Relaxed structures: Sc3Si5 on AlAs(110)

The contact is strained to fit the semiconductor's face, in one or more orientations, and the learned potential PET-MAD chose the terminations. DFT then relaxed each cell, with the semiconductor's middle held.

A periodic cell with two interfaces (Al55As57Sc33Si40), relaxed in r2SCAN:
185
Lattice="8.0275 0 0 0 11.3526 0 -2.0303 -1.6448 42.973" pbc="T T T"
Al 2.007 2.838 0
Al 6.021 2.838 0
As 0 4.257 0
As 4.014 4.257 0
Al 2.007 8.514 0
Al 6.021 8.514 0
As 0 9.934 0
As 4.014 9.934 0
Al 0 0 2.007
Al 4.014 0 2.007
As 2.007 1.419 2.007
As 6.021 1.419 2.007
Al 0 5.676 2.007
Al 4.014 5.676 2.007
As 2.007 7.095 2.007
As 6.021 7.095 2.007
Al 2.007 2.838 4.014
Al 6.021 2.838 4.014
As 0 4.257 4.014
As 4.014 4.257 4.014
Al 2.007 8.514 4.014
Al 6.021 8.514 4.014
As 0 9.934 4.014
As 4.014 9.934 4.014
Al 0 0 6.021
Al 4.014 0 6.021
As 2.007 1.419 6.021
As 6.021 1.419 6.021
Al 0 5.676 6.021
Al 4.014 5.676 6.021
As 2.007 7.095 6.021
As 6.021 7.095 6.021
Al 6.018 2.845 8.028
Al 2.004 2.873 7.982
As 0.002 4.255 8.026
As 4.006 4.255 8.026
Al 6.018 8.505 8.034
As 0.006 9.923 8.005
As 4.002 9.923 8.005
Al 2.004 8.477 8.097
Al -0.042 0.063 9.929
Al 4.043 0.064 9.929
Al -0.001 5.657 10.044
Al 4.004 5.657 10.044
As 6.016 7.033 9.964
As 6.015 1.511 10.088
As 2.001 1.551 10.067
As 2.002 7.089 10.162
As -0.012 9.961 11.911
As 4.011 9.962 11.911
Al 6.012 2.901 12.206
As -0.084 4.501 12.22
As 4.08 4.5 12.22
Al 1.998 3.183 12.275
Sc 6.012 8.277 12.286
Al 2 8.431 12.328
Sc 1.999 0.247 12.371
Sc 0.007 2.442 14.426
Sc 3.988 2.442 14.426
Sc -0.005 6.01 14.578
Sc 4 6.01 14.578
Sc 0.016 9.816 14.555
Sc 3.978 9.816 14.556
Si 6.011 0.406 14.933
Si 1.998 7.858 14.916
Si 6.011 7.893 14.935
Si 1.997 0.399 15.044
Si 6.011 4.227 15.206
Si 1.997 4.287 15.316
Si 6.01 2.239 16.442
Si 6.011 9.855 16.408
Si 1.997 2.272 16.456
Si 1.997 9.85 16.454
Si 6.011 6.136 16.704
Sc -0.034 0.38 17.396
Sc 4.027 0.38 17.396
Sc -0.017 8.086 17.39
Sc 4.009 8.086 17.39
Sc -0.047 4.03 17.452
Sc 4.04 4.03 17.453
Si 1.996 6.06 17.849
Si 6.01 10.146 18.745
Si 1.996 1.862 18.787
Si 6.01 1.958 18.771
Si 1.996 10.323 18.813
Si 6.01 7.751 19.27
Si 1.996 4.185 19.429
Si 6.01 4.33 19.357
Si 1.996 7.961 19.392
Sc 0.004 6.077 20.365
Sc 3.988 6.077 20.364
Sc -0.019 2.494 20.628
Sc 4.011 2.494 20.628
Sc -0.052 9.616 20.593
Sc 4.044 9.616 20.593
Si 1.996 0.389 21.092
Si 6.01 0.364 21.105
Si 1.996 7.398 21.729
Si 6.01 7.622 21.705
Si 6.01 4.519 21.771
Si 1.996 4.667 21.803
Si 1.996 9.793 22.491
Si 6.01 2.248 22.614
Si 1.996 2.302 22.578
Si 6.01 9.883 22.711
Sc 0.041 0.378 23.425
Sc 3.95 0.378 23.425
Sc 0.084 8.03 23.552
Sc 3.908 8.03 23.552
Sc 0.01 3.983 23.73
Sc 3.981 3.983 23.73
Si 6.01 6.001 24.042
Si 1.996 6.013 24.175
Si 1.996 10.024 24.815
Si 1.995 2.037 24.934
Si 6.01 1.938 24.959
Si 6.009 -0.634 25.064
Si 6.009 8.122 25.283
Si 6.009 4.223 25.82
Si 1.996 7.793 25.839
Si 1.996 4.291 25.898
Sc -0.175 6.148 26.227
Sc 4.167 6.148 26.228
Sc -0.024 9.577 26.594
Sc 4.015 9.577 26.594
Sc -0.001 2.478 26.806
Sc 3.991 2.476 26.805
As 6.009 7.842 27.628
Sc 1.994 7.115 28.421
As -0.042 0.091 28.688
As 4.029 0.091 28.688
Al 6.007 3.823 28.683
Al 1.995 3.686 28.82
Al 1.994 10.002 28.839
As 0.044 5.277 28.887
As 3.944 5.279 28.888
Al 6.008 9.933 29.018
As 1.991 8.313 30.844
Al -0.039 1.2 30.926
Al 4.022 1.2 30.927
As 6.005 2.64 30.932
Al -0.066 6.794 30.897
Al 4.049 6.795 30.898
As 6.006 8.321 30.936
As 1.992 2.547 31.012
As -0.032 -0.262 32.91
As 4.01 -0.263 32.91
Al 1.989 4.013 32.946
Al 6.003 4.014 32.936
As -0.015 5.447 32.941
As 3.994 5.448 32.941
Al 1.989 9.706 32.934
Al 6.003 9.663 32.988
Al -0.018 1.179 34.929
Al 3.992 1.178 34.929
As 6 2.602 34.948
Al -0.015 6.863 34.947
Al 3.989 6.863 34.947
As 1.987 8.286 34.935
As 1.987 2.605 34.955
As 6 8.262 34.979
As -0.023 -0.226 36.952
As 3.99 -0.226 36.952
Al 1.984 4.031 36.952
Al 5.997 4.031 36.952
As -0.023 5.451 36.952
As 3.99 5.451 36.952
Al 1.984 9.708 36.952
Al 5.997 9.708 36.952
Al -0.023 1.193 38.959
Al 3.99 1.193 38.959
As 1.984 2.612 38.959
As 5.997 2.612 38.959
Al -0.023 6.87 38.959
Al 3.99 6.87 38.959
As 1.984 8.289 38.959
As 5.997 8.289 38.959
As -0.023 -0.226 40.966
As 3.99 -0.226 40.966
Al 1.984 4.031 40.966
Al 5.997 4.031 40.966
As -0.023 5.451 40.966
As 3.99 5.451 40.966
Al 1.984 9.708 40.966
Al 5.997 9.708 40.966
